Relaxed structures from a DFT study of Ru on Al's site in InAl7N8 (Cm)

They can include metastable forms and reference structures, such as a clean host or a free molecule. Learned potentials proposed many of the starting structures, and made any amorphous part.

A periodic cell (Al27In4N32Ru, charge -3, atomic moments summing to 1.7 μB), relaxed in r2SCAN:
64
Lattice="-5.0701 6.3149 5.4776 5.0701 6.3149 -5.4776 -5.1002 6.3149 -5.4806" pbc="T T T"
Al -0.002 11.038 -8.2
N -0.73 9.47 -7.488
Al -2.622 9.53 -7.386
Al -2.489 12.633 -7.269
N -0.586 12.6 -7.277
Al -2.586 15.796 -7.259
N -3.294 9.93 -5.72
N 1.963 9.523 -5.515
In -5.049 12.561 -5.467
In -5.03 6.461 -5.422
Al -5.122 9.393 -5.393
In -0.294 9.37 -5.429
N -2.952 12.696 -5.435
Al -5.086 15.8 -5.436
N -3.148 15.782 -5.414
Ru -2.946 8.154 -4.649
Al 2.155 7.865 -4.512
N -5.791 10.913 -4.451
Al -2.525 11.102 -4.526
Al -2.516 14.235 -4.508
N -5.711 14.299 -4.48
N -5.685 17.286 -4.48
N 0.106 7.668 -4.418
N -0.65 11.185 -4.44
N 1.916 4.812 -2.796
Al -5.142 7.924 -2.78
N -3.167 4.721 -2.711
Al -0.001 4.745 -2.721
Al -5.088 11.021 -2.739
N -3.174 11.035 -2.732
Al 0.015 11.064 -2.705
Al -5.072 14.219 -2.728
N -3.163 14.217 -2.711
Al 0.052 7.85 -2.638
N -3.27 7.889 -2.466
N 1.939 7.884 -2.522
N -0.718 6.293 -1.929
Al -2.485 9.448 -1.853
N -5.782 9.496 -1.931
N -0.668 12.627 -1.944
N -0.608 3.141 -1.824
Al -2.527 3.159 -1.788
Al -2.606 6.307 -1.797
N -0.562 9.471 -1.806
Al -7.564 12.619 -1.841
N -5.642 12.624 -1.849
Al -2.552 12.608 -1.842
N -7.983 12.459 -0.078
N -3.103 12.491 -0.081
Al -5.072 6.302 0.036
In -4.989 9.441 -0.014
N -2.891 9.461 0.023
Al -5.042 12.537 0.003
N -3.135 6.3 0.066
Al -2.569 4.68 0.942
Al -2.49 7.877 0.945
Al -2.457 11.063 0.91
N -5.706 7.779 1.013
Al -7.583 11.032 0.967
N -5.71 11.103 1.013
N -0.985 1.684 1.061
N -3.153 7.884 2.742
N -3.159 4.73 2.76
Al -5.072 7.877 2.767

A periodic cell (Al27In4N32Ru, charge -2, atomic moments summing to 2.6 μB), relaxed in r2SCAN:
64
Lattice="-5.0701 6.3149 5.4776 5.0701 6.3149 -5.4776 -5.1002 6.3149 -5.4806" pbc="T T T"
Al -0.031 11.045 -8.206
N -0.739 9.476 -7.463
Al -2.634 9.509 -7.341
Al -2.527 12.626 -7.287
N -0.622 12.609 -7.281
Al -2.637 15.792 -7.287
N -3.293 9.782 -5.635
In -0.098 9.437 -5.467
N 2.06 9.474 -5.494
In -5.071 12.609 -5.472
N -2.968 12.67 -5.451
In -4.968 6.396 -5.448
Al -0.022 12.621 -5.442
N -3.166 15.746 -5.429
Al -5.106 15.806 -5.431
N -0.48 7.714 -4.456
Al 2.454 7.89 -4.522
Ru -2.779 7.991 -4.495
N -5.789 10.941 -4.459
Al -2.548 11.066 -4.532
N -0.672 11.172 -4.457
Al -2.531 14.211 -4.516
N -5.747 14.32 -4.475
N -5.723 17.297 -4.478
N -5.844 8.032 -4.448
N 1.901 4.79 -2.758
N -3.187 4.716 -2.709
Al -0.01 4.747 -2.724
Al -5.12 7.913 -2.71
Al -0.02 7.863 -2.717
N 1.902 7.873 -2.67
Al -5.102 11.023 -2.735
N -3.184 11.041 -2.71
Al -0.017 11.071 -2.712
Al -5.099 14.224 -2.73
N -3.185 14.222 -2.716
N -3.3 7.923 -2.363
N -0.721 6.298 -1.94
N -5.83 9.491 -1.948
Al -7.569 12.599 -1.885
N -5.646 12.624 -1.86
N -0.701 12.636 -1.933
N -0.615 3.147 -1.835
Al -2.523 3.154 -1.823
Al -2.613 6.316 -1.798
Al -2.484 9.473 -1.81
N -0.564 9.476 -1.798
Al -2.588 12.629 -1.819
N -7.995 12.372 -0.156
Al -0.034 3.168 0.027
In -5.019 9.449 -0.028
N -2.918 9.507 0.046
Al -5.125 12.592 0.02
N -3.144 12.611 -0.001
N -3.147 6.288 0.065
Al -2.558 4.701 0.948
Al -2.523 7.897 0.944
Al -2.498 11.09 0.945
N -5.721 7.778 1.011
Al -7.592 11.01 0.952
N -5.716 11.11 1.017
N -3.187 4.721 2.726
N -3.169 7.881 2.747
Al -5.085 7.873 2.762

A periodic cell (Al27In4N32Ru, atomic moments summing to 0.8 μB), relaxed in r2SCAN:
64
Lattice="-5.0701 6.3149 5.4776 5.0701 6.3149 -5.4776 -5.1002 6.3149 -5.4806" pbc="T T T"
Al -0.033 11.042 -8.199
N -0.729 9.473 -7.439
Al -2.616 9.484 -7.331
Al -2.527 12.631 -7.295
N -0.611 12.625 -7.286
Al -2.644 15.794 -7.304
N 1.915 6.323 -5.452
In -0.023 9.446 -5.474
N 2.106 9.462 -5.477
N -3.227 9.609 -5.509
In -5.089 12.631 -5.478
N -2.983 12.648 -5.467
Al -0.04 12.623 -5.437
Al -5.123 15.789 -5.433
N -3.177 15.767 -5.449
N -0.651 7.734 -4.47
Ru -2.694 7.897 -4.498
Al 2.557 7.888 -4.528
N -5.698 7.999 -4.465
N -5.775 10.947 -4.468
Al -2.542 11.083 -4.508
N -0.669 11.15 -4.467
Al -2.544 14.21 -4.521
N -5.758 14.32 -4.466
N -5.75 17.268 -4.463
N -3.184 4.736 -2.718
Al -0.016 4.755 -2.724
N 1.895 4.77 -2.711
Al -5.131 7.92 -2.679
Al -0.027 7.874 -2.708
N 1.898 7.876 -2.721
Al -5.102 11.028 -2.734
N -3.186 11.044 -2.706
Al -0.018 11.071 -2.727
Al -5.096 14.229 -2.73
N -3.186 14.236 -2.717
N -3.247 7.964 -2.494
N -0.726 6.312 -1.951
N -5.833 9.489 -1.956
N -0.724 12.632 -1.962
Al -7.561 12.607 -1.902
Al -2.512 3.163 -1.832
N -0.596 3.159 -1.825
Al -2.607 6.312 -1.783
Al -2.487 9.516 -1.776
N -0.574 9.48 -1.808
N -5.649 12.626 -1.849
Al -2.612 12.643 -1.823
N -8.009 12.48 -0.119
Al -0.056 3.185 0.02
In -5.054 9.453 -0.019
N -2.952 9.5 0.05
In -10.117 12.609 -0.029
Al -5.118 12.592 0.008
N -3.163 6.311 0.052
Al -2.548 4.725 0.948
N -5.737 7.779 1.012
Al -2.534 7.903 0.958
Al -7.59 11.003 0.951
N -5.721 11.131 1.012
Al -2.53 11.075 0.969
N -3.185 4.738 2.735
Al -5.091 7.878 2.755
N -3.173 7.878 2.766

A periodic cell (Al27In4N32Ru, atomic moments summing to 2.6 μB), relaxed in r2SCAN:
64
Lattice="-5.0701 6.3149 5.4776 5.0701 6.3149 -5.4776 -5.1002 6.3149 -5.4806" pbc="T T T"
Al -0.033 11.041 -8.193
N -0.74 9.475 -7.438
Al -2.635 9.498 -7.32
Al -2.524 12.634 -7.297
N -0.607 12.627 -7.288
Al -2.638 15.797 -7.302
N 1.929 6.322 -5.459
In -0.039 9.438 -5.475
N 2.092 9.461 -5.477
N -3.264 9.649 -5.54
In -5.087 12.625 -5.465
N -2.982 12.661 -5.471
Al -0.041 12.621 -5.436
Al -5.119 15.789 -5.432
N -3.177 15.77 -5.45
Ru -2.639 7.802 -4.489
Al 2.552 7.894 -4.525
N -5.71 8.008 -4.461
N -5.787 10.948 -4.459
Al -2.558 11.079 -4.53
N -0.678 11.145 -4.468
Al -2.545 14.214 -4.523
N -5.76 14.322 -4.466
N -5.74 17.271 -4.464
N -0.614 7.705 -4.446
N -3.188 4.733 -2.716
Al -0.018 4.757 -2.723
N 1.895 4.782 -2.727
Al -5.125 7.923 -2.68
Al -0.012 7.86 -2.684
N 1.902 7.88 -2.717
Al -5.103 11.028 -2.732
N -3.186 11.048 -2.712
Al -0.02 11.065 -2.729
Al -5.1 14.233 -2.729
N -3.188 14.237 -2.719
N -3.233 7.971 -2.487
N -5.827 9.488 -1.95
N -0.716 12.631 -1.962
N -0.724 6.307 -1.937
Al -7.564 12.615 -1.921
Al -2.517 3.162 -1.83
N -0.605 3.159 -1.83
Al -2.608 6.316 -1.792
Al -2.486 9.524 -1.774
N -0.572 9.475 -1.807
N -5.65 12.63 -1.84
Al -2.608 12.645 -1.834
N -8.01 12.471 -0.134
Al -0.049 3.195 0.016
In -5.058 9.451 -0.011
N -2.952 9.504 0.048
In -10.137 12.625 -0.022
Al -5.087 12.576 0.009
N -3.166 6.311 0.052
Al -2.556 4.726 0.944
N -5.739 7.777 1.013
Al -2.536 7.904 0.953
Al -7.596 11.002 0.96
N -5.728 11.133 1.01
Al -2.522 11.075 0.967
N -3.187 4.739 2.736
Al -5.091 7.881 2.752
N -3.175 7.886 2.761

A periodic cell (Al27In4N32Ru, charge +2, atomic moments summing to 0.9 μB), relaxed in r2SCAN:
64
Lattice="-5.0701 6.3149 5.4776 5.0701 6.3149 -5.4776 -5.1002 6.3149 -5.4806" pbc="T T T"
Al -0.04 11.04 -8.194
Al -2.609 9.484 -7.372
N -0.738 9.472 -7.433
Al -2.529 12.631 -7.299
N -0.606 12.63 -7.29
Al -2.634 15.795 -7.299
N -3.2 9.528 -5.457
In 0.014 9.494 -5.5
N 2.114 9.469 -5.461
In -5.091 12.638 -5.473
N -2.985 12.638 -5.472
N 1.91 6.325 -5.445
Al -0.04 12.639 -5.438
Al -5.123 15.783 -5.43
N -3.175 15.791 -5.449
Ru -2.657 7.904 -4.551
N -0.711 7.775 -4.464
Al 2.54 7.895 -4.514
N -5.722 7.998 -4.469
N -5.768 10.952 -4.463
Al -2.519 11.123 -4.485
N -0.657 11.157 -4.461
Al -2.549 14.212 -4.519
N -5.762 14.321 -4.463
N -5.759 17.253 -4.458
N -3.195 4.72 -2.703
Al -0.021 4.759 -2.718
N 1.89 4.762 -2.709
Al -5.17 7.907 -2.698
N -3.209 7.931 -2.672
Al -0.023 7.877 -2.671
N 1.885 7.881 -2.718
Al -5.107 11.028 -2.726
N -3.189 11.042 -2.708
Al -0.012 11.073 -2.719
Al -5.101 14.23 -2.73
N -3.193 14.233 -2.714
N -0.726 6.315 -1.951
N -5.816 9.477 -1.958
N -0.723 12.634 -1.966
Al -7.566 12.633 -1.903
Al -2.513 3.15 -1.825
N -0.593 3.163 -1.82
Al -2.592 6.269 -1.785
Al -2.474 9.535 -1.785
N -0.577 9.482 -1.809
N -5.669 12.632 -1.82
Al -2.619 12.648 -1.828
Al -0.118 3.18 0.022
N -3.163 6.323 0.033
In -5.082 9.465 -0.006
N -2.972 9.48 0.015
N -8.039 12.59 -0.003
Al -5.09 12.589 0.003
In -0.054 12.603 -0.018
Al -2.535 7.9 0.949
Al -2.545 4.744 0.962
N -5.745 7.786 1.015
Al -7.6 10.983 1
Al -2.545 11.055 0.963
N -5.74 11.164 1.013
N -3.176 4.76 2.772
Al -5.096 7.883 2.751
N -3.178 7.882 2.769

A periodic cell (Al27In4N32Ru, charge -1), relaxed in r2SCAN:
64
Lattice="-5.0701 6.3149 5.4776 5.0701 6.3149 -5.4776 -5.1002 6.3149 -5.4806" pbc="T T T"
Al -0.011 10.953 -8.214
N -0.739 9.411 -7.454
Al -2.615 9.462 -7.319
Al -2.546 12.549 -7.259
Al -2.637 15.815 -7.319
N -0.66 12.276 -7.084
N -2.968 6.326 -5.471
Al -0.033 6.311 -5.459
N -3.142 9.499 -5.464
In -0.034 9.517 -5.496
N 2.073 9.506 -5.478
Al -5.087 9.557 -5.471
N -3.168 15.79 -5.456
N 1.921 6.332 -5.445
In -5.086 6.395 -5.374
N -3.008 12.637 -5.443
Al -0.009 12.604 -5.368
Al -5.117 15.802 -5.446
N -5.791 8.159 -4.556
N -0.646 7.794 -4.487
Al -2.538 7.907 -4.522
Al 2.533 7.934 -4.536
N -5.737 11.019 -4.511
Al -2.543 11.067 -4.504
Al -2.544 14.211 -4.52
N -5.754 14.341 -4.472
N -5.762 17.259 -4.476
N -0.679 11.153 -4.387
Al -0.031 4.739 -2.768
Al -5.083 11.092 -2.774
N -3.171 4.702 -2.733
N 1.878 4.729 -2.726
N -3.106 7.92 -2.725
Al -0.012 7.872 -2.74
N 1.95 7.851 -2.697
N -3.176 11.056 -2.702
Al -0.023 11.084 -2.671
Al -5.093 14.207 -2.734
N -3.179 14.229 -2.709
Ru -5.279 7.671 -2.567
N -0.724 6.306 -2.007
N -5.872 9.635 -2.045
N -0.7 12.651 -1.897
Al -2.497 3.165 -1.821
N -0.581 3.178 -1.83
Al -2.643 6.33 -1.846
Al -2.505 9.473 -1.831
N -0.565 9.465 -1.806
Al -7.593 12.635 -1.827
N -5.67 12.648 -1.828
Al -2.585 12.643 -1.809
In -0.009 6.371 -0.062
In -5.085 9.398 -0.135
N -3.137 6.319 0.039
N -2.968 9.479 0.001
Al -7.594 11.054 0.936
Al -2.547 11.054 0.946
Al -2.516 4.748 0.958
N -5.743 7.781 1.041
Al -2.534 7.907 0.951
N -5.717 11.126 0.958
N -3.193 4.776 2.76
Al -5.089 7.887 2.777
N -3.177 7.876 2.761

A periodic cell (Al27In4N32Ru, charge -1, atomic moments summing to 1.7 μB), relaxed in r2SCAN:
64
Lattice="-5.0701 6.3149 5.4776 5.0701 6.3149 -5.4776 -5.1002 6.3149 -5.4806" pbc="T T T"
Al -0.019 10.964 -8.191
N -0.737 9.412 -7.455
Al -2.615 9.48 -7.32
Al -2.506 12.619 -7.295
Al -2.683 15.796 -7.315
N -0.656 12.32 -7.106
N -2.969 6.323 -5.48
Al -0.027 6.307 -5.464
N 1.917 6.317 -5.455
Al -5.096 9.516 -5.462
N -3.149 9.488 -5.466
In -0.024 9.511 -5.5
N 2.079 9.502 -5.479
N -2.99 12.646 -5.456
In -5.084 6.365 -5.432
Al -0.015 12.586 -5.38
Al -5.116 15.805 -5.432
N -3.174 15.791 -5.44
N -5.83 8.092 -4.581
N -0.638 7.784 -4.511
Al -2.522 7.902 -4.522
Al 2.497 7.917 -4.517
N -5.746 10.975 -4.491
Al -2.549 11.063 -4.516
Al -2.54 14.213 -4.524
N -5.758 14.334 -4.47
N -5.751 17.271 -4.459
N -0.683 11.145 -4.398
Al -0.014 4.747 -2.752
Al -5.096 11.055 -2.751
N -3.175 4.709 -2.725
N 1.888 4.752 -2.726
N -2.956 7.925 -2.723
Al -0.078 7.877 -2.735
N 1.842 7.877 -2.711
N -3.186 11.047 -2.708
Al -0.023 11.08 -2.683
Al -5.096 14.203 -2.733
N -3.18 14.229 -2.713
Ru -5.244 7.767 -2.626
N -0.708 6.286 -1.972
N -5.91 9.616 -1.97
N -0.711 12.648 -1.932
Al -2.496 3.164 -1.822
N -0.579 3.171 -1.831
Al -2.607 6.33 -1.84
Al -2.486 9.474 -1.83
N -0.558 9.494 -1.784
Al -7.589 12.634 -1.836
N -5.666 12.635 -1.834
Al -2.596 12.637 -1.819
In -5.077 9.447 -0.077
N -3.138 6.321 0.037
In 0.013 6.345 -0.029
N -2.963 9.486 0.005
Al -2.537 7.907 0.95
Al -7.607 11.057 0.945
Al -2.526 4.745 0.957
N -5.73 7.782 1.014
N -5.73 11.148 0.983
Al -2.535 11.061 0.956
N -3.197 4.779 2.757
Al -5.087 7.888 2.762
N -3.177 7.883 2.761

A periodic cell (Al27In4N32Ru, charge +1), relaxed in r2SCAN:
64
Lattice="-5.0701 6.3149 5.4776 5.0701 6.3149 -5.4776 -5.1002 6.3149 -5.4806" pbc="T T T"
Al -0.009 10.992 -8.212
N -0.737 9.469 -7.434
Al -2.622 9.475 -7.312
Al -2.553 12.608 -7.288
Al -2.688 15.815 -7.285
N -0.613 12.547 -7.238
N -2.967 6.322 -5.472
N 1.914 6.318 -5.451
Al -5.088 9.525 -5.478
N -3.159 9.48 -5.453
In -0.001 9.485 -5.487
N 2.109 9.48 -5.47
N -2.984 12.636 -5.463
In -5.092 12.65 -5.486
Al -0.037 6.32 -5.444
Al -0.011 12.622 -5.389
Al -5.125 15.794 -5.43
N -3.175 15.797 -5.44
N -0.651 7.793 -4.463
Al -2.526 7.901 -4.547
Al 2.49 7.896 -4.541
N -5.773 8.021 -4.542
N -5.743 10.953 -4.468
Al -2.544 11.06 -4.522
N -0.672 11.157 -4.453
Al -2.548 14.214 -4.521
N -5.753 14.329 -4.459
N -5.75 17.275 -4.464
N -3.179 4.72 -2.712
Al -0.021 4.762 -2.723
N 1.891 4.754 -2.716
Ru -5.188 7.927 -2.701
N -3.132 7.913 -2.715
Al -0.009 7.879 -2.719
N 1.934 7.881 -2.707
N -3.178 11.039 -2.709
Al -5.074 11.098 -2.743
Al -0.019 11.078 -2.72
Al -5.097 14.233 -2.722
N -3.185 14.232 -2.714
N -0.714 6.323 -1.959
N -0.722 12.64 -1.963
N -5.843 9.569 -1.92
Al -2.499 3.157 -1.825
N -0.58 3.164 -1.822
Al -2.597 6.299 -1.811
Al -2.479 9.499 -1.812
N -0.56 9.478 -1.809
Al -7.585 12.641 -1.831
N -5.666 12.645 -1.815
Al -2.606 12.643 -1.824
N -3.145 6.319 0.036
In -5.05 9.49 0.031
N -2.95 9.481 0.011
In -10.135 12.613 -0.034
Al -2.524 4.738 0.96
N -5.736 7.793 1.007
Al -2.526 7.899 0.963
Al -7.613 11.058 0.958
Al -2.528 11.064 0.959
N -5.738 11.173 1.013
N -3.177 4.768 2.765
Al -5.085 7.885 2.755
N -3.174 7.881 2.766

A periodic cell (Al27In4N32Ru, charge +3, atomic moments summing to 1.7 μB), relaxed in r2SCAN:
64
Lattice="-5.0701 6.3149 5.4776 5.0701 6.3149 -5.4776 -5.1002 6.3149 -5.4806" pbc="T T T"
Al -0.002 10.954 -8.244
N -0.739 9.474 -7.427
Al -2.625 9.47 -7.319
Al -2.62 12.614 -7.3
N -0.609 12.63 -7.299
Al -2.735 15.795 -7.289
N -2.985 6.319 -5.474
Al -5.083 9.545 -5.494
N -3.171 9.478 -5.456
In 0.011 9.477 -5.487
N 2.13 9.462 -5.462
In -5.095 12.649 -5.478
N -2.978 12.628 -5.477
Al -0.039 6.318 -5.445
N 1.919 6.314 -5.449
Al -5.124 15.777 -5.436
N -3.168 15.792 -5.449
Al -2.518 7.903 -4.615
N -0.668 7.792 -4.464
Al 2.436 7.882 -4.528
N -5.747 8 -4.453
N -5.748 10.936 -4.462
Al -2.54 11.056 -4.53
N -0.667 11.154 -4.469
Al -2.558 14.208 -4.519
N -5.753 14.321 -4.46
N -5.76 17.265 -4.472
Al -5.064 11.115 -2.758
N -3.188 4.712 -2.712
Al -0.028 4.756 -2.727
N 1.888 4.753 -2.716
Ru -5.131 7.905 -2.707
N -3.22 7.914 -2.721
Al -0.033 7.879 -2.722
N 1.901 7.875 -2.71
N -3.181 11.038 -2.716
Al -0.018 11.073 -2.73
Al -5.101 14.227 -2.721
N -3.193 14.229 -2.716
N -0.729 6.321 -1.959
N -5.804 9.475 -1.957
N -0.727 12.641 -1.97
Al -2.499 3.137 -1.826
N -0.58 3.158 -1.815
Al -2.585 6.237 -1.781
N -0.574 9.476 -1.816
Al -2.466 9.555 -1.785
Al -7.589 12.636 -1.838
N -5.67 12.627 -1.81
Al -2.613 12.651 -1.828
In 0.032 12.569 -0.062
N -3.155 6.309 0.033
N -2.961 9.473 0.007
Al -5.072 6.316 0.128
In -5.047 9.487 0.074
Al -2.527 4.726 0.966
N -5.746 7.792 1.01
Al -2.523 7.894 0.966
Al -7.619 11.054 0.951
Al -2.537 11.058 0.961
N -5.748 11.172 1.006
N -3.168 4.752 2.769
Al -5.081 7.884 2.758
N -3.173 7.876 2.762

A periodic cell (Al27In4N32Ru, charge -3), relaxed in r2SCAN:
64
Lattice="-5.0701 6.3149 5.4776 5.0701 6.3149 -5.4776 -5.1002 6.3149 -5.4806" pbc="T T T"
Al 0.024 10.918 -8.211
N -0.72 9.366 -7.469
Al -2.429 12.714 -7.353
Al -2.589 9.512 -7.325
Al -2.665 15.755 -7.349
N -0.624 12.076 -6.968
N -2.966 6.326 -5.471
Al -5.087 9.537 -5.45
N -3.137 9.519 -5.478
N 2.101 9.514 -5.476
In -0.001 9.552 -5.51
N -2.98 12.661 -5.472
N -3.147 15.788 -5.451
N 1.939 6.326 -5.447
Al -5.088 15.8 -5.441
In -5.089 6.403 -5.292
N -0.636 7.792 -4.595
Al -2.501 7.932 -4.557
N -5.812 8.161 -4.515
N -5.711 11.026 -4.522
Al -2.525 11.093 -4.524
Al -2.521 14.207 -4.528
N -5.725 14.322 -4.488
N -5.751 17.227 -4.463
Al 2.515 7.924 -4.442
N -0.665 11.148 -4.338
N -3.14 4.676 -2.757
Al -0.005 4.753 -2.776
Al -0.234 7.907 -2.768
N -2.781 8.007 -2.759
Al -5.083 11.051 -2.779
N 1.895 4.767 -2.731
N 1.663 7.947 -2.737
N -3.171 11.084 -2.706
Al -5.073 14.175 -2.746
N -3.159 14.227 -2.707
Al 0.008 11.102 -2.633
Ru -5.451 7.484 -2.487
N -5.899 9.585 -2.082
N -0.768 6.263 -2.011
Al -2.717 6.377 -1.877
N -0.669 12.671 -1.859
Al -2.468 3.167 -1.814
N -0.556 3.179 -1.824
Al -2.462 9.524 -1.823
N -0.559 9.546 -1.752
Al -7.577 12.639 -1.823
N -5.656 12.617 -1.844
Al -2.557 12.654 -1.797
In -5.083 9.337 -0.191
In 0.031 6.362 -0.117
N -2.966 9.487 0.006
Al -5.072 12.613 -0.002
Al -5.043 6.277 0.135
N -3.106 6.331 0.065
Al -2.506 7.917 0.949
Al -7.563 11.049 0.925
N -5.687 11.103 0.933
Al -2.489 4.755 0.96
Al -2.534 11.062 0.962
N -5.723 7.77 1.078
N -3.171 4.797 2.762
Al -5.06 7.895 2.8
N -3.15 7.894 2.767

A periodic cell (Al27In4N32Ru, charge -3, atomic moments summing to 1.7 μB), relaxed in r2SCAN:
64
Lattice="-5.0701 6.3149 5.4776 5.0701 6.3149 -5.4776 -5.1002 6.3149 -5.4806" pbc="T T T"
Al -0.007 10.976 -8.229
N -0.73 9.392 -7.478
Al -2.603 9.502 -7.333
Al -2.521 12.631 -7.298
Al -2.639 15.792 -7.33
N -0.748 12.1 -6.984
N -2.946 6.326 -5.476
Al -5.098 9.527 -5.455
N -3.141 9.52 -5.487
N 2.071 9.518 -5.478
In -0.032 9.557 -5.519
N -3.172 15.783 -5.452
N 1.918 6.326 -5.445
N -3.031 12.662 -5.449
Al -5.111 15.792 -5.447
In -5.066 6.389 -5.269
Al -2.501 7.934 -4.557
N -5.827 8.143 -4.573
N -0.622 7.801 -4.549
Al 2.528 7.933 -4.501
N -5.727 11.01 -4.509
Al -2.543 11.091 -4.515
Al -2.551 14.213 -4.51
N -5.744 14.322 -4.482
N -5.781 17.215 -4.482
N -0.679 11.162 -4.357
N -3.155 4.671 -2.756
Al -0.044 4.753 -2.78
Al -0.105 7.89 -2.761
N -2.916 8.035 -2.786
Al -5.094 11.068 -2.759
N 1.862 4.756 -2.739
N 1.81 7.893 -2.715
N -3.176 11.09 -2.701
Al -0.009 11.101 -2.65
Al -5.085 14.195 -2.742
N -3.175 14.229 -2.694
Ru -5.191 7.46 -2.46
N -0.783 6.301 -2.026
N -5.907 9.648 -2.025
Al -2.771 6.396 -1.893
N -0.676 12.651 -1.85
Al -2.486 3.172 -1.815
N -0.573 3.188 -1.825
Al -2.473 9.518 -1.835
N -0.551 9.501 -1.788
Al -7.586 12.637 -1.829
N -5.667 12.648 -1.843
Al -2.562 12.654 -1.791
In -5.076 9.305 -0.186
In -0.028 6.352 -0.102
N -2.962 9.481 -0.001
Al -5.095 12.613 0
Al -5.08 6.314 0.099
N -3.121 6.32 0.07
Al -2.524 7.911 0.949
Al -7.568 11.042 0.924
N -5.696 11.1 0.934
Al -2.556 11.054 0.947
Al -2.509 4.749 0.962
N -5.762 7.769 1.098
N -3.189 4.789 2.759
Al -5.084 7.886 2.811
N -3.17 7.892 2.765

A periodic cell (Al27In4N32Ru, charge -2, atomic moments summing to 0.8 μB), relaxed in r2SCAN:
64
Lattice="-5.0701 6.3149 5.4776 5.0701 6.3149 -5.4776 -5.1002 6.3149 -5.4806" pbc="T T T"
Al -0.011 10.955 -8.211
N -0.731 9.394 -7.468
Al -2.606 9.494 -7.324
Al -2.503 12.621 -7.303
Al -2.655 15.793 -7.324
N -0.682 12.185 -7.024
N -2.964 6.327 -5.479
Al -0.029 6.304 -5.47
N 1.917 6.322 -5.455
Al -5.094 9.522 -5.458
N -3.142 9.51 -5.476
In -0.027 9.538 -5.51
N 2.076 9.511 -5.48
N -3.005 12.656 -5.458
In -5.084 6.383 -5.354
Al -0.003 12.604 -5.361
Al -5.114 15.797 -5.445
N -3.172 15.789 -5.446
N -5.82 8.122 -4.581
N -0.637 7.795 -4.533
Al -2.521 7.92 -4.535
Al 2.522 7.925 -4.512
N -5.737 10.993 -4.501
Al -2.54 11.082 -4.518
Al -2.542 14.213 -4.52
N -5.751 14.328 -4.478
N -5.762 17.241 -4.473
N -0.676 11.153 -4.368
Al -0.027 4.751 -2.771
Al -0.094 7.887 -2.752
Al -5.092 11.052 -2.758
N -3.169 4.696 -2.741
N 1.876 4.755 -2.734
N 1.821 7.894 -2.72
N -2.939 7.972 -2.75
N -3.179 11.069 -2.709
Al -0.015 11.089 -2.659
Al -5.091 14.193 -2.739
N -3.176 14.233 -2.706
Ru -5.3 7.593 -2.522
N -0.736 6.295 -1.999
N -5.897 9.617 -2
Al -2.678 6.366 -1.863
N -0.694 12.653 -1.891
Al -2.489 3.173 -1.819
N -0.575 3.185 -1.83
Al -2.487 9.49 -1.836
N -0.561 9.498 -1.787
Al -7.588 12.637 -1.833
N -5.665 12.634 -1.84
Al -2.579 12.646 -1.811
In -0.001 6.349 -0.066
In -5.08 9.387 -0.126
N -2.965 9.485 0.001
N -3.129 6.325 0.054
Al -7.592 11.054 0.933
Al -2.516 4.75 0.957
Al -2.531 7.913 0.951
N -5.719 11.127 0.957
Al -2.544 11.059 0.951
N -5.742 7.78 1.058
N -3.189 4.783 2.759
Al -5.084 7.89 2.79
N -3.172 7.891 2.766

A periodic cell (Al27In4N32Ru, charge -2, atomic moments summing to 2.5 μB), relaxed in r2SCAN:
64
Lattice="-5.0701 6.3149 5.4776 5.0701 6.3149 -5.4776 -5.1002 6.3149 -5.4806" pbc="T T T"
Al -0.04 11.024 -8.196
N -0.739 9.435 -7.467
Al -2.618 9.479 -7.322
Al -2.542 12.616 -7.29
Al -2.702 15.796 -7.311
N -0.72 12.357 -7.138
N 1.905 6.306 -5.452
N -3.158 9.482 -5.468
In -0.032 9.524 -5.51
N 2.067 9.502 -5.477
In -5.077 6.376 -5.388
Al -5.126 9.482 -5.442
N -3.01 12.642 -5.443
Al -0.048 12.624 -5.436
Al -5.125 15.808 -5.427
N -3.196 15.781 -5.427
N -5.869 8.072 -4.584
N -0.613 7.78 -4.54
Al -2.498 7.892 -4.55
Al 2.489 7.912 -4.509
N -5.756 10.967 -4.49
Al -2.557 11.06 -4.511
Al -2.552 14.212 -4.513
N -5.766 14.33 -4.47
N -5.763 17.265 -4.463
N -0.691 11.163 -4.412
Al -0.018 4.727 -2.763
N -3.177 4.706 -2.728
N 1.877 4.741 -2.725
N -2.764 7.94 -2.737
Al -0.111 7.874 -2.74
N 1.826 7.863 -2.7
Al -5.12 11.043 -2.739
N -3.193 11.053 -2.701
Al -0.03 11.095 -2.69
Al -5.101 14.218 -2.733
N -3.187 14.23 -2.701
Ru -4.883 7.815 -2.597
N -0.695 6.262 -1.97
N -5.977 9.675 -1.944
N -0.712 12.643 -1.912
Al -2.501 3.164 -1.816
N -0.585 3.168 -1.828
Al -2.598 6.321 -1.843
Al -2.476 9.492 -1.813
N -0.542 9.51 -1.781
Al -7.588 12.623 -1.844
Al -2.594 12.639 -1.806
N -5.668 12.654 -1.846
In -5.073 9.384 -0.134
N -3.142 6.317 0.034
In -0.003 6.335 -0.02
N -2.951 9.488 0.02
N -8.026 12.624 -0.012
Al -5.1 12.601 0.003
Al -7.593 11.041 0.937
Al -2.536 4.74 0.96
N -5.752 7.778 1.039
Al -2.544 7.903 0.951
N -5.718 11.119 0.972
Al -2.542 11.059 0.96
N -3.216 4.785 2.747
Al -5.099 7.879 2.773
N -3.182 7.88 2.764
